Relaxed surfaces of Se9HgIn4Zn2 (P3m1)

Miller indices refer to the conventional cell with roughly a = 4.0 Å, c = 29.8 Å. A slab's termination, or an adsorbate's site, needn't be the most stable one. Unless it was free, the lattice is the bulk crystal's, which may come from another functional.

A (0001) slab (1 Hg, 4 In, 9 Se and 2 Zn atoms), relaxed in r2SCAN+rVV10 with the first 10 atoms held:
16
Lattice="4.0797 0 0 -2.0398 3.5331 0 0 0 40.5792" pbc="T T F"
In 2.04 1.178 12.356
Se 0 0 13.904
In 0 0 16.495
Se 0 2.355 17.627
Se 2.04 1.178 20.33
Zn 0 0 20.994
Se 0 0 23.559
In 0 2.355 24.919
Se 2.04 1.178 26.465
Zn 2.04 1.178 28.814
Se 0 0 7.166
Hg 0 2.355 8.179
Se 0 2.355 10.993
Se 0 0 29.704
In 0 0 32.303
Se 0 2.355 33.461

A (0001) slab (1 Hg, 4 In, 9 Se and 2 Zn atoms), relaxed in r2SCAN+rVV10 with the first 10 atoms held:
16
Lattice="4.0797 0 0 -2.0398 3.5331 0 0 0 40.6652" pbc="T T F"
In 0 2.355 11.759
Se 2.04 1.178 13.305
Zn 2.04 1.178 15.653
Se 0 0 16.524
In 0 0 19.129
Se 0 2.355 20.249
Se 0 0 23.038
Hg 0 2.355 24.103
Se 0 2.355 26.856
In 2.04 1.178 28.224
Se 2.04 1.178 7.168
Zn 0 0 7.795
Se 0 0 10.399
Se 0 0 29.813
In 0 0 32.369
Se 0 2.355 33.543
